Relaxed point defects in Sn3MgO7 (P-1)

Each is one defect in a periodic cell, named by the atoms that it adds and removes. Nearby atoms may have rearranged, and its site needn't be the most stable one. Unless it was free, the lattice is the bulk crystal's, which may come from another functional.

One O vacancy (Mg8O55Sn24, charge +2), loosely relaxed in r2SCAN:
87
Lattice="-6.4708 4.1929 -6.4603 7.5145 -2.6708 -6.3384 -9.3371 -7.0672 -0.1506" pbc="T T T"
Sn -7.412 -4.507 -12.066
O -0.956 -0.038 -12.15
Sn -2.728 -0.961 -11.97
O -4.453 -2.152 -11.884
O -7.462 -2.616 -11.143
O -1.639 -2.586 -11.12
O -5.714 -4.704 -10.812
O -8.383 -5.281 -10.451
Mg -0.752 0.846 -10.359
Sn -5.499 -2.687 -10.228
Sn 0.329 -2.643 -10.222
O -2.819 -0.356 -10.018
O 3.005 -0.314 -9.939
O -6.102 -0.94 -9.335
O -0.189 -0.879 -9.342
Sn -6.892 -5.624 -9.181
O -9.87 -3.074 -9.051
Mg -2.302 -2.097 -9.071
Sn -3.38 1.384 -9.091
O 1.851 -3.093 -8.997
Mg -8.161 -2.163 -8.996
O -4.038 -2.968 -8.88
Mg 3.477 -2.012 -8.859
O -12.536 -3.641 -8.672
O -6.69 -3.587 -8.591
O -0.858 -3.532 -8.562
O -4.967 -5.659 -8.243
O -7.175 1.323 -8.23
O -1.436 1.343 -8.196
O -7.944 -6.159 -7.543
O -2.192 -6.051 -7.456
Sn -3.904 -7.27 -7.383
Sn -10.839 -3.835 -7.423
Sn -6.175 -0.333 -7.368
Sn -0.306 -0.255 -7.397
O -4.397 0.783 -7.436
Sn -5.041 -3.792 -7.297
Sn 0.831 -3.739 -7.31
O -2.051 -1.23 -7.307
O -7.985 -1.203 -7.24
O 3.681 -1.155 -7.087
O -10.892 -1.868 -6.703
O -2.72 -8.75 -6.641
O 0.794 -1.777 -6.609
O -5.08 -1.829 -6.47
O -9.066 -3.78 -6.391
O 2.585 -3.671 -6.264
O -5.525 3.275 -6.337
O -3.352 -3.688 -6.086
O -11.955 -4.429 -5.857
O -6.187 -4.352 -5.765
Sn -3.175 -1.674 -5.8
O -0.349 -4.257 -5.748
Sn -9.117 -1.816 -5.683
Sn -7.956 -5.308 -5.64
Sn -4.413 1.763 -5.568
O -3.831 -6.378 -5.489
Sn -2.09 -5.228 -5.543
Sn 2.55 -1.709 -5.532
O -6.148 0.605 -5.509
O -0.342 0.561 -5.439
O -6.848 -6.884 -4.758
O -3.35 0.065 -4.714
O -7.428 -2.007 -4.427
O -1.742 -2.02 -4.332
O 4.245 -1.889 -4.282
Mg -11.788 -3.529 -4.083
Mg -6.221 -3.607 -3.958
Mg -0.055 -3.443 -3.972
O -10.111 -2.544 -4.039
Sn -4.888 -6.923 -3.859
O 1.588 -2.461 -3.894
Sn -1.416 0.1 -3.79
O -8.046 -4.648 -3.666
O -2.272 -4.607 -3.564
O -11.313 -5.248 -3.012
O -5.404 -5.134 -2.969
Sn -8.647 -2.885 -2.749
Mg -7.554 -6.405 -2.624
Sn -2.569 -2.916 -2.551
O 0.076 -0.265 -2.542
O -2.578 -0.871 -2.142
O -6.665 -2.965 -1.88
O -3.871 -3.345 -1.118
Sn -5.584 -4.576 -0.985
O -7.356 -5.488 -0.854
Sn -0.84 -0.954 -0.856

One O vacancy (Mg8O55Sn24, charge +1, atomic moments summing to 0.7 μB), loosely relaxed in r2SCAN:
87
Lattice="-6.4708 4.1929 -6.4603 7.5145 -2.6708 -6.3384 -9.3371 -7.0672 -0.1506" pbc="T T T"
Sn -7.42 -4.532 -12.082
O -0.959 -0.032 -12.136
Sn -2.721 -0.976 -11.965
O -4.463 -2.153 -11.867
O -7.455 -2.644 -11.164
O -1.635 -2.596 -11.092
O -5.721 -4.72 -10.814
O -8.386 -5.292 -10.45
Mg -0.756 0.838 -10.352
Sn -5.516 -2.691 -10.233
Sn 0.322 -2.641 -10.206
O -2.817 -0.357 -10.011
O 2.998 -0.315 -9.936
O -6.095 -0.941 -9.332
O -0.203 -0.879 -9.318
Sn -6.892 -5.625 -9.177
Sn -3.394 1.381 -9.093
O -9.864 -3.079 -9.046
O 1.839 -3.068 -8.977
Mg -8.163 -2.142 -9.005
Mg -2.312 -2.093 -9.035
O -4.038 -2.989 -8.912
Mg 3.483 -2.01 -8.867
O -12.531 -3.642 -8.676
O -6.696 -3.589 -8.595
O -0.857 -3.536 -8.545
O -4.966 -5.658 -8.238
O -1.448 1.342 -8.189
O -7.952 -6.155 -7.543
O -2.168 -6.073 -7.457
O -4.449 0.821 -7.455
Sn -3.894 -7.277 -7.39
Sn -10.838 -3.839 -7.417
Sn -6.219 -0.306 -7.383
Sn -0.329 -0.255 -7.368
Sn -5.032 -3.775 -7.308
Sn 0.836 -3.738 -7.294
O -2.091 -1.209 -7.272
O -7.969 -1.264 -7.22
O 3.677 -1.145 -7.09
O -2.725 -8.773 -6.656
O -10.895 -1.887 -6.679
O 0.796 -1.769 -6.605
O -5.07 -1.809 -6.512
O -9.066 -3.784 -6.381
O 2.601 -3.671 -6.266
O -5.553 3.252 -6.344
O -3.317 -3.702 -6.148
O -11.971 -4.421 -5.86
O -6.163 -4.339 -5.761
O -0.326 -4.267 -5.738
Sn -9.112 -1.82 -5.67
Sn -3.188 -1.699 -5.731
Sn -7.931 -5.295 -5.637
Sn -4.423 1.755 -5.566
O -3.823 -6.393 -5.494
Sn -2.073 -5.236 -5.55
Sn 2.551 -1.715 -5.531
O -6.167 0.603 -5.505
O -0.328 0.599 -5.435
O -6.839 -6.886 -4.761
O -3.355 0.093 -4.712
O -7.413 -2.011 -4.408
O -1.621 -1.939 -4.394
O 4.243 -1.894 -4.278
Mg -11.785 -3.519 -4.085
Mg -6.127 -3.57 -3.951
O -10.092 -2.559 -4.029
Sn -4.881 -6.926 -3.861
Mg -0.12 -3.426 -3.934
O 1.576 -2.477 -3.9
Sn -1.397 0.11 -3.787
O -8.006 -4.646 -3.662
O -2.2 -4.617 -3.603
O -11.285 -5.216 -3.026
O -5.384 -5.147 -2.956
Sn -8.619 -2.896 -2.746
Sn -2.807 -2.86 -2.718
Mg -7.54 -6.403 -2.619
O 0.097 -0.261 -2.534
O -2.567 -0.798 -2.164
O -6.646 -2.964 -1.867
O -0.858 -2.896 -1.812
Sn -5.562 -4.573 -0.97
O -3.829 -3.408 -1.038
Sn -0.875 -0.998 -0.892
O -7.335 -5.498 -0.848

One Mg vacancy (Mg7O56Sn24, charge -1, atomic moments summing to 0.8 μB), loosely relaxed in r2SCAN:
87
Lattice="-6.4708 4.1929 -6.4603 7.5145 -2.6708 -6.3384 -9.3371 -7.0672 -0.1506" pbc="T T T"
Sn -7.404 -4.539 -12.084
O -0.98 0.018 -12.085
Sn -2.708 -0.977 -11.994
O -4.428 -2.157 -11.893
O -7.476 -2.683 -11.169
O -1.644 -2.574 -11.094
O -5.723 -4.721 -10.814
O -8.389 -5.32 -10.456
Sn -5.542 -2.655 -10.273
Mg -0.773 0.853 -10.306
Sn 0.304 -2.629 -10.181
O -2.903 -0.336 -10.008
O 3.007 -0.313 -9.92
O -6.23 -1.079 -9.271
O -0.296 -0.877 -9.278
Sn -6.905 -5.64 -9.166
Sn -3.384 1.386 -9.052
O -9.858 -3.113 -9.046
O -4.046 -3.019 -8.997
Mg -8.136 -2.133 -9.004
Mg -2.349 -2.067 -8.962
O 1.784 -2.955 -8.886
Mg 3.519 -2.059 -8.906
O -12.544 -3.653 -8.683
O -6.721 -3.659 -8.577
O -0.877 -3.522 -8.561
O -4.947 -5.682 -8.263
O -1.455 1.352 -8.177
O -7.368 1.287 -8.068
O -7.977 -6.176 -7.531
O -2.128 -6.11 -7.467
O -4.48 0.854 -7.467
Sn -3.84 -7.271 -7.422
Sn -10.846 -3.813 -7.408
Sn -5.012 -3.773 -7.355
Sn -6.239 -0.319 -7.422
Sn 0.792 -3.725 -7.25
Sn -0.391 -0.275 -7.304
O -7.999 -1.279 -7.197
O -2.175 -1.181 -7.18
O 3.73 -1.159 -7.129
O -2.698 -8.787 -6.678
O -10.892 -1.858 -6.702
O -5.079 -1.814 -6.616
O 0.795 -1.744 -6.571
O -9.08 -3.777 -6.377
O -3.237 -3.724 -6.333
O -5.545 3.239 -6.316
O 2.573 -3.639 -6.184
O -11.992 -4.381 -5.868
O -0.27 -4.404 -5.783
O -6.141 -4.347 -5.778
Sn -9.124 -1.81 -5.654
Sn -7.92 -5.266 -5.634
Sn -3.304 -1.762 -5.598
Sn 2.582 -1.666 -5.596
O -3.804 -6.41 -5.519
Sn -2.031 -5.184 -5.525
O -6.156 0.568 -5.48
Sn -4.421 1.732 -5.548
O -0.322 0.626 -5.416
O -6.835 -6.9 -4.78
O -3.35 0.152 -4.696
O -7.422 -2 -4.404
O -1.641 -1.913 -4.396
O 4.219 -1.893 -4.271
Mg -11.788 -3.526 -4.067
Mg -5.93 -3.449 -3.993
O -10.086 -2.573 -4.024
Sn -4.846 -6.91 -3.877
O -4.229 -2.523 -3.938
O 1.497 -2.403 -3.877
Sn -1.368 0.04 -3.784
O -8.051 -4.663 -3.674
O -2.437 -4.76 -3.58
O -11.244 -5.251 -3.043
O -5.498 -5.211 -2.96
Sn -2.62 -2.92 -2.776
Sn -8.584 -2.905 -2.749
Mg -7.492 -6.341 -2.624
O 0.177 -0.318 -2.54
O -2.52 -0.816 -2.141
O -6.621 -2.941 -1.9
O -3.813 -3.352 -1.104
Sn -5.545 -4.527 -1.007
Sn -0.868 -1.012 -0.862
O -7.305 -5.492 -0.835

One Sn vacancy (Mg8O56Sn23, charge -4), loosely relaxed in r2SCAN:
87
Lattice="-6.4708 4.1929 -6.4603 7.5145 -2.6708 -6.3384 -9.3371 -7.0672 -0.1506" pbc="T T T"
O -1.028 -0.021 -12.13
Sn -7.4 -4.452 -11.995
O -4.467 -2.071 -11.983
Sn -2.785 -1.023 -11.953
O -1.598 -2.59 -11.102
O -5.854 -5.013 -10.841
O -8.497 -5.335 -10.449
Mg -0.827 0.779 -10.325
Sn 0.316 -2.63 -10.175
O -2.767 -0.31 -9.987
O 2.804 -0.468 -9.871
O -0.252 -0.896 -9.261
Sn -6.94 -5.646 -9.218
Mg -7.813 -2.167 -9.185
O -6.104 -0.882 -9.215
Sn -3.419 1.385 -9.062
O -3.908 -3.158 -8.959
O -9.818 -3.02 -9.033
Mg -2.392 -2.096 -8.963
O 1.799 -3.01 -8.9
Mg 3.487 -2.061 -8.871
O -12.526 -3.642 -8.666
O -0.843 -3.538 -8.548
O -6.888 -3.78 -8.425
O -4.98 -5.735 -8.3
O -1.459 1.348 -8.154
O -7.959 -6.252 -7.529
O -2.164 -6.095 -7.52
Sn -5.061 -3.705 -7.529
Sn -3.908 -7.26 -7.428
Sn -10.815 -3.816 -7.419
Sn -6.203 -0.289 -7.366
O -4.432 0.907 -7.4
Sn 0.831 -3.759 -7.264
Sn -0.375 -0.281 -7.303
O -7.971 -1.265 -7.244
O -2.138 -1.213 -7.156
O 3.691 -1.192 -7.084
O -10.889 -1.889 -6.67
O -2.739 -8.738 -6.649
O -5.075 -1.793 -6.563
O 0.771 -1.785 -6.546
O -9.07 -3.798 -6.368
O -3.287 -3.742 -6.259
O 2.616 -3.635 -6.268
O -5.575 3.276 -6.309
O -11.936 -4.399 -5.835
O -6.086 -4.332 -5.809
O -0.364 -4.26 -5.767
Sn -7.848 -5.261 -5.692
Sn -9.077 -1.805 -5.703
Sn -2.125 -5.235 -5.583
Sn -3.289 -1.801 -5.603
O -3.931 -6.366 -5.541
Sn 2.549 -1.707 -5.52
O -6.158 0.601 -5.471
Sn -4.412 1.807 -5.506
O -0.287 0.621 -5.411
O -6.824 -6.888 -4.765
O -1.266 -6.837 -4.748
O -3.315 0.123 -4.714
O -7.38 -1.995 -4.42
O -1.566 -1.933 -4.344
O 4.232 -1.884 -4.252
Mg -11.765 -3.369 -4.065
O -10.015 -2.586 -4.079
Mg -5.921 -3.478 -4.019
Mg -0.089 -3.573 -3.928
O -4.239 -2.498 -3.92
O 1.563 -2.482 -3.892
Sn -4.842 -6.919 -3.846
Sn -1.384 0.108 -3.796
O -8.001 -4.647 -3.705
O -2.143 -4.563 -3.624
O -11.313 -5.205 -3.068
O -5.468 -5.193 -2.923
Sn -8.569 -2.898 -2.777
Sn -2.705 -2.853 -2.693
Mg -7.502 -6.334 -2.627
O 0.11 -0.191 -2.508
O -2.55 -0.776 -2.152
O -6.651 -2.952 -1.885
O -0.837 -2.813 -1.709
O -3.773 -3.402 -1.108
Sn -5.575 -4.545 -0.92
O -7.348 -5.496 -0.838
Sn -0.877 -0.942 -0.844

One Sn vacancy (Mg8O56Sn23, charge -3, atomic moments summing to 0.8 μB), loosely relaxed in r2SCAN:
87
Lattice="-6.4708 4.1929 -6.4603 7.5145 -2.6708 -6.3384 -9.3371 -7.0672 -0.1506" pbc="T T T"
O -1.005 -0.033 -12.141
Sn -7.392 -4.462 -11.99
O -4.453 -2.056 -11.987
Sn -2.775 -1.002 -11.982
O -1.609 -2.579 -11.1
O -5.837 -5.01 -10.822
O -8.484 -5.335 -10.439
Mg -0.82 0.792 -10.339
Sn 0.313 -2.627 -10.181
O -2.768 -0.295 -10.009
O 2.818 -0.471 -9.866
O -0.271 -0.901 -9.263
Sn -6.93 -5.66 -9.214
Mg -7.857 -2.216 -9.176
O -6.03 -0.985 -9.199
Sn -3.414 1.392 -9.063
O -9.819 -3.011 -9.031
O -4.109 -2.893 -8.994
Mg -2.35 -2.037 -8.991
O 1.795 -3.025 -8.916
Mg 3.486 -2.067 -8.856
O -12.525 -3.643 -8.665
O -0.87 -3.532 -8.552
O -6.891 -3.795 -8.396
O -4.919 -5.664 -8.297
O -7.266 1.347 -8.202
O -1.455 1.351 -8.158
O -7.956 -6.242 -7.522
O -2.15 -6.106 -7.513
Sn -3.893 -7.261 -7.421
Sn -10.815 -3.816 -7.422
Sn -5.124 -3.726 -7.435
Sn -6.201 -0.303 -7.357
O -4.434 0.881 -7.407
Sn 0.831 -3.753 -7.269
Sn -0.373 -0.272 -7.306
O -7.964 -1.28 -7.246
O -2.145 -1.208 -7.171
O 3.687 -1.153 -7.089
O -10.896 -1.89 -6.665
O -2.733 -8.749 -6.648
O -5.075 -1.815 -6.551
O 0.77 -1.781 -6.559
O -3.268 -3.74 -6.378
O -9.094 -3.789 -6.32
O 2.629 -3.619 -6.296
O -5.562 3.266 -6.306
O -11.935 -4.419 -5.845
O -6.109 -4.342 -5.752
O -0.357 -4.266 -5.772
Sn -7.874 -5.272 -5.672
Sn -9.096 -1.791 -5.697
Sn -2.114 -5.242 -5.589
Sn -3.267 -1.806 -5.606
O -3.929 -6.34 -5.539
Sn 2.546 -1.7 -5.524
O -6.158 0.589 -5.475
Sn -4.41 1.789 -5.508
O -0.3 0.615 -5.411
O -6.834 -6.888 -4.756
O -1.266 -6.848 -4.742
O -3.32 0.109 -4.711
O -7.402 -1.997 -4.42
O -1.556 -1.942 -4.354
O 4.234 -1.873 -4.26
Mg -11.758 -3.413 -4.095
Mg -5.93 -3.471 -3.977
O -4.209 -2.56 -3.954
O -10.068 -2.482 -4.016
Mg -0.07 -3.604 -3.925
O 1.567 -2.503 -3.899
Sn -4.849 -6.913 -3.847
Sn -1.388 0.098 -3.794
O -8.041 -4.652 -3.693
O -2.069 -4.562 -3.629
O -11.316 -5.208 -3.062
O -5.48 -5.195 -2.915
Sn -8.576 -2.904 -2.777
Sn -2.685 -2.865 -2.699
Mg -7.507 -6.336 -2.613
O 0.112 -0.202 -2.513
O -2.541 -0.797 -2.149
O -6.653 -2.947 -1.894
O -3.762 -3.412 -1.119
Sn -5.577 -4.542 -0.917
Sn -0.856 -0.956 -0.852
O -7.344 -5.496 -0.827

One interstitial O atom (Mg8O57Sn24, charge -2), loosely relaxed in r2SCAN:
89
Lattice="-6.4708 4.1929 -6.4603 7.5145 -2.6708 -6.3384 -9.3371 -7.0672 -0.1506" pbc="T T T"
Sn -7.445 -4.519 -12.052
O -0.933 -0.038 -12.106
Sn -2.647 -1.062 -11.921
O -3.625 -2.818 -11.55
O -7.566 -2.652 -11.104
O -1.327 -2.553 -11.054
O -5.748 -4.667 -10.811
Sn -5.399 -2.557 -10.483
O -8.403 -5.347 -10.447
Mg -0.746 0.746 -10.282
Sn 0.439 -2.742 -10.092
O -2.755 -0.404 -9.958
O 3.017 -0.303 -9.911
O -6.123 -0.942 -9.363
Sn -6.918 -5.611 -9.155
O -0.137 -0.926 -9.233
O -9.822 -3.173 -9.093
Sn -3.372 1.335 -9.069
Mg -8.133 -2.163 -9.025
Mg -2.304 -2.188 -8.961
O -4.12 -2.934 -8.947
O 1.868 -3.077 -8.778
Mg 3.503 -2.028 -8.836
O -12.518 -3.712 -8.662
O -6.773 -3.641 -8.55
O -0.818 -3.612 -8.508
O -4.956 -5.666 -8.271
O -7.293 1.291 -8.225
O -1.435 1.277 -8.141
O -7.961 -6.198 -7.516
O -2.121 -6.117 -7.459
Sn -3.874 -7.257 -7.392
Sn -10.793 -3.886 -7.424
Sn -5.083 -3.747 -7.37
Sn -6.226 -0.332 -7.361
O -4.464 0.828 -7.448
Sn -0.326 -0.366 -7.291
O -7.996 -1.263 -7.218
O -2.121 -1.27 -7.167
Sn 0.841 -3.956 -7.123
O 3.711 -1.151 -7.07
O -10.852 -1.935 -6.869
O -2.735 -8.778 -6.644
O -5.085 -1.812 -6.582
O 0.833 -1.85 -6.538
O -9.075 -3.775 -6.329
O -3.321 -3.755 -6.321
O -5.558 3.23 -6.29
O 2.682 -3.715 -6.186
O 1.012 -5.814 -5.927
O -11.967 -4.386 -5.847
O -6.141 -4.384 -5.769
O -0.615 -3.939 -5.712
Sn -7.92 -5.292 -5.629
Sn -3.266 -1.799 -5.611
Sn -9.208 -1.72 -5.645
O -3.846 -6.404 -5.489
Sn -2.117 -5.219 -5.536
Sn 2.584 -1.76 -5.517
Sn -4.392 1.734 -5.544
O -6.077 0.536 -5.434
O -0.314 0.572 -5.414
O -6.826 -6.931 -4.763
O -3.306 0.119 -4.697
O -7.43 -2.08 -4.437
O -1.611 -1.921 -4.285
O 4.265 -1.936 -4.252
Mg -11.811 -3.494 -4.057
Mg -5.933 -3.506 -3.988
O -10.11 -2.546 -4.001
O -4.258 -2.516 -3.974
Mg -0.152 -3.373 -3.879
O 1.599 -2.53 -3.876
Sn -4.878 -6.951 -3.835
Sn -1.379 0.099 -3.766
O -8.127 -4.754 -3.667
O -2.276 -4.62 -3.553
O -11.278 -5.225 -3.016
O -5.5 -5.24 -2.918
Sn -8.573 -2.952 -2.797
Sn -2.791 -2.85 -2.676
Mg -7.489 -6.4 -2.618
O 0.121 -0.273 -2.504
O -6.621 -3.007 -2.055
O -2.553 -0.808 -2.103
O -3.849 -3.376 -1.061
Sn -5.613 -4.537 -0.877
Sn -0.856 -1.001 -0.86
O -7.344 -5.58 -0.826

One interstitial O atom (Mg8O57Sn24, charge -1, atomic moments summing to 0.9 μB), loosely relaxed in r2SCAN:
89
Lattice="-6.4708 4.1929 -6.4603 7.5145 -2.6708 -6.3384 -9.3371 -7.0672 -0.1506" pbc="T T T"
Sn -7.448 -4.532 -12.055
O -0.911 -0.036 -12.102
Sn -2.633 -1.02 -11.931
O -3.757 -2.687 -11.541
O -7.587 -2.67 -11.098
O -1.416 -2.591 -11.089
O -5.744 -4.697 -10.818
O -8.397 -5.341 -10.435
Sn -5.483 -2.637 -10.331
Mg -0.748 0.774 -10.282
Sn 0.395 -2.707 -10.133
O -2.757 -0.385 -9.97
O 3.019 -0.31 -9.918
O -6.111 -0.936 -9.349
Sn -6.908 -5.628 -9.156
O -0.176 -0.923 -9.247
O -9.843 -3.145 -9.076
Sn -3.378 1.346 -9.073
Mg -8.158 -2.154 -9.023
Mg -2.311 -2.152 -8.951
O -4.081 -2.974 -8.921
Mg 3.511 -2.031 -8.859
O 1.853 -3.042 -8.837
O -12.522 -3.696 -8.663
O -6.721 -3.611 -8.598
O -0.83 -3.587 -8.528
O -4.962 -5.673 -8.262
O -7.294 1.284 -8.226
O -1.438 1.295 -8.151
O -7.958 -6.193 -7.52
O -2.134 -6.122 -7.458
Sn -3.881 -7.277 -7.394
Sn -10.809 -3.873 -7.419
Sn -6.209 -0.33 -7.367
O -4.457 0.829 -7.448
Sn -5.053 -3.768 -7.341
Sn -0.342 -0.338 -7.298
Sn 0.848 -3.858 -7.203
O -7.972 -1.274 -7.231
O -2.126 -1.255 -7.157
O 3.7 -1.163 -7.079
O -10.843 -1.921 -6.794
O -2.735 -8.787 -6.645
O -5.077 -1.819 -6.582
O 0.816 -1.829 -6.544
O -9.055 -3.793 -6.364
O -3.288 -3.75 -6.304
O -5.548 3.231 -6.298
O 2.655 -3.715 -6.211
O 1.049 -5.894 -5.791
O -11.962 -4.396 -5.849
O -6.148 -4.371 -5.767
O -0.515 -4.084 -5.736
Sn -9.12 -1.798 -5.664
Sn -7.915 -5.303 -5.622
Sn -3.271 -1.791 -5.599
O -3.861 -6.403 -5.495
Sn -2.125 -5.237 -5.536
Sn 2.576 -1.751 -5.519
O -6.098 0.548 -5.452
Sn -4.391 1.733 -5.547
O -0.311 0.58 -5.413
O -6.829 -6.924 -4.762
O -3.309 0.116 -4.69
O -7.407 -2.067 -4.42
O -1.598 -1.945 -4.306
O 4.26 -1.928 -4.259
Mg -11.795 -3.507 -4.063
Mg -5.942 -3.5 -3.973
O -10.096 -2.549 -4.025
O -4.256 -2.525 -3.961
Mg -0.142 -3.397 -3.903
O 1.597 -2.525 -3.886
Sn -4.887 -6.951 -3.842
Sn -1.377 0.085 -3.773
O -8.092 -4.72 -3.663
O -2.251 -4.619 -3.565
O -11.274 -5.234 -3.018
O -5.489 -5.23 -2.915
Sn -8.587 -2.936 -2.777
Sn -2.782 -2.86 -2.672
Mg -7.499 -6.395 -2.616
O 0.124 -0.273 -2.512
O -2.548 -0.821 -2.11
O -6.636 -2.99 -1.971
O -3.861 -3.378 -1.05
Sn -5.6 -4.566 -0.904
Sn -0.844 -1.008 -0.871
O -7.343 -5.566 -0.824

One interstitial Mg atom (Mg9O56Sn24, charge +2), loosely relaxed in r2SCAN:
89
Lattice="-6.4708 4.1929 -6.4603 7.5145 -2.6708 -6.3384 -9.3371 -7.0672 -0.1506" pbc="T T T"
Sn -7.417 -4.553 -12.063
O -0.924 -0.069 -12.126
O -4.461 -2.127 -11.873
Sn -2.686 -1.001 -11.946
O -7.448 -2.672 -11.125
O -1.635 -2.595 -11.037
O -5.707 -4.725 -10.809
O -8.386 -5.299 -10.427
Mg -0.774 0.872 -10.365
Sn -5.484 -2.715 -10.222
Sn 0.319 -2.599 -10.174
O -2.851 -0.325 -10.01
O 3.002 -0.285 -9.938
O -6.06 -0.98 -9.304
O -0.301 -0.875 -9.277
Sn -6.878 -5.619 -9.164
Sn -3.429 1.41 -9.091
O -9.864 -3.071 -9.039
O 1.857 -2.951 -8.956
Mg -2.344 -1.984 -9.012
O -3.982 -3.023 -8.939
Mg -8.138 -2.179 -8.947
Mg 3.551 -1.972 -8.906
O -12.541 -3.645 -8.656
O -6.653 -3.609 -8.575
O -0.831 -3.522 -8.376
O -4.928 -5.682 -8.241
O -1.465 1.368 -8.189
O -7.927 -6.17 -7.524
Sn -3.899 -7.307 -7.38
O -2.145 -6.122 -7.423
Sn 1.057 -3.861 -7.353
Sn -10.83 -3.818 -7.401
Sn -6.228 -0.303 -7.368
Sn -0.354 -0.159 -7.36
O -4.45 0.822 -7.439
Sn -4.944 -3.811 -7.321
O -7.99 -1.233 -7.189
O -2.143 -1.205 -7.108
O 3.649 -1.153 -7.089
O -2.744 -8.792 -6.618
O -10.871 -1.884 -6.634
O -5.123 -1.846 -6.614
O 0.663 -1.842 -6.585
O -9.032 -3.771 -6.388
Mg -1.221 -2.747 -6.423
O -3.101 -3.654 -6.27
O -5.555 3.252 -6.342
O 2.681 -3.651 -6.239
O -11.951 -4.401 -5.85
O -6.09 -4.344 -5.764
O -0.298 -4.292 -5.748
Sn -7.879 -5.258 -5.625
Sn -9.09 -1.83 -5.621
Sn -4.408 1.791 -5.565
O -3.852 -6.393 -5.482
Sn -2.086 -5.339 -5.494
Sn 2.504 -1.686 -5.531
Sn -3.5 -1.633 -5.501
O -6.115 0.563 -5.467
O -0.296 0.626 -5.431
O -6.85 -6.882 -4.763
O -3.332 0.186 -4.659
O -1.608 -1.974 -4.483
O -7.421 -1.968 -4.322
O 4.212 -1.889 -4.277
Mg -11.77 -3.535 -4.057
O -10.075 -2.574 -3.99
Mg -5.991 -3.523 -3.948
O -4.297 -2.544 -3.899
O 1.541 -2.476 -3.914
Sn -4.901 -6.944 -3.843
Mg -0.098 -3.514 -3.842
Sn -1.354 0.08 -3.805
O -7.994 -4.628 -3.662
O -2.138 -4.62 -3.578
O -11.301 -5.269 -3.004
O -5.443 -5.211 -2.916
Sn -8.6 -2.908 -2.711
Sn -2.761 -2.899 -2.68
Mg -7.524 -6.358 -2.608
O 0.12 -0.253 -2.525
O -2.534 -0.859 -2.195
O -6.622 -3.011 -1.857
O -0.806 -2.901 -1.817
O -3.84 -3.388 -1.05
Sn -5.546 -4.615 -0.949
Sn -0.866 -0.995 -0.895
O -7.341 -5.492 -0.816

One interstitial Sn atom (Mg8O56Sn25, charge +4), loosely relaxed in r2SCAN:
89
Lattice="-6.4708 4.1929 -6.4603 7.5145 -2.6708 -6.3384 -9.3371 -7.0672 -0.1506" pbc="T T T"
Sn -7.454 -4.546 -12.093
Sn -2.537 -1.108 -12.061
O -0.947 0.017 -12.054
O -4.53 -2.13 -11.774
O -7.406 -2.674 -11.15
O -1.65 -2.645 -11.125
O -5.742 -4.91 -10.868
O -8.364 -5.268 -10.428
Mg -0.696 0.919 -10.303
Sn -5.525 -3.063 -10.159
Sn 0.272 -2.626 -10.238
O -3.192 -0.46 -10.08
O 2.92 -0.379 -9.946
O -6.026 -1.103 -9.362
O -0.423 -0.91 -9.312
Sn -6.934 -5.751 -9.131
O -9.922 -3.111 -9.052
O 1.764 -2.938 -8.958
Mg -8.199 -2.234 -9.019
Sn -3.283 1.4 -8.992
O -4.016 -3.153 -8.917
Mg -2.373 -2.125 -8.925
Mg 3.462 -2.049 -8.938
O -12.579 -3.655 -8.665
O -6.719 -3.702 -8.577
O -0.915 -3.549 -8.56
O -5.004 -5.708 -8.225
O -1.409 1.339 -8.2
O -7.977 -6.271 -7.503
O -4.536 0.861 -7.522
Sn -3.88 -7.235 -7.39
O -2.133 -6.09 -7.418
Sn -10.867 -3.8 -7.397
Sn 0.765 -3.695 -7.413
Sn -6.249 -0.337 -7.374
Sn -5.01 -3.848 -7.259
O -7.998 -1.271 -7.274
Sn -0.401 -0.311 -7.311
O -2.21 -1.164 -7.186
O 3.74 -1.234 -7.151
O -2.754 -8.753 -6.663
O -10.917 -1.846 -6.656
O -5.105 -1.845 -6.652
O 0.785 -1.816 -6.518
O -9.065 -3.803 -6.437
O -5.613 3.259 -6.387
O -3.207 -3.722 -6.279
O 2.485 -3.798 -6.121
O -11.981 -4.477 -5.879
O -6.17 -4.389 -5.741
O -0.247 -4.288 -5.713
Sn -9.086 -1.883 -5.689
Sn -7.947 -5.298 -5.629
Sn -3.343 -1.744 -5.627
Sn 2.619 -1.656 -5.611
Sn -4.481 1.772 -5.592
O -3.845 -6.409 -5.482
Sn -2.094 -5.235 -5.499
O -6.21 0.598 -5.528
O -0.338 0.592 -5.43
O -6.87 -6.942 -4.764
O -3.431 0.149 -4.72
Sn 1.322 -4.492 -4.492
O -7.429 -2.002 -4.411
O -1.658 -1.847 -4.383
O 4.199 -1.948 -4.259
Mg -11.769 -3.553 -4.118
O -10.097 -2.582 -4.059
Mg -5.984 -3.454 -3.998
O -4.287 -2.51 -3.981
Sn -4.919 -6.902 -3.855
O 1.634 -2.58 -3.903
Sn -1.532 0.249 -3.871
O -8.106 -4.69 -3.669
O -2.29 -4.711 -3.558
Mg -0.055 -2.058 -3.405
O -11.297 -5.17 -3.017
O -5.519 -5.185 -2.958
Sn -8.639 -2.936 -2.761
Sn -2.791 -2.92 -2.761
Mg -7.576 -6.353 -2.612
O 0.034 -0.297 -2.627
O -2.606 -0.845 -2.137
O -6.674 -2.948 -1.841
O -0.852 -2.869 -1.774
O -3.868 -3.408 -1.093
Sn -5.607 -4.581 -1.017
Sn -0.965 -0.926 -0.868
O -7.361 -5.501 -0.831
